Relaxed surfaces of CHf2Mg4 (P-3m1)

Miller indices refer to the conventional cell with roughly a = 3.2 Å, c = 15.3 Å. A slab's termination, or an adsorbate's site, needn't be the most stable one. Unless it was free, the lattice is the bulk crystal's, which may come from another functional.

A (0001) slab (CHf2Mg4), relaxed in r2SCAN:
7
Lattice="3.2684 0 0 -1.6342 2.8305 0 0 0 27.7671" pbc="T T F"
Mg 1.634 0.944 7.432
Mg 0 1.887 10.019
Hf 1.634 0.944 12.64
C 0 0 13.884
Hf 0 1.887 15.127
Mg 1.634 0.944 17.748
Mg 0 1.887 20.336
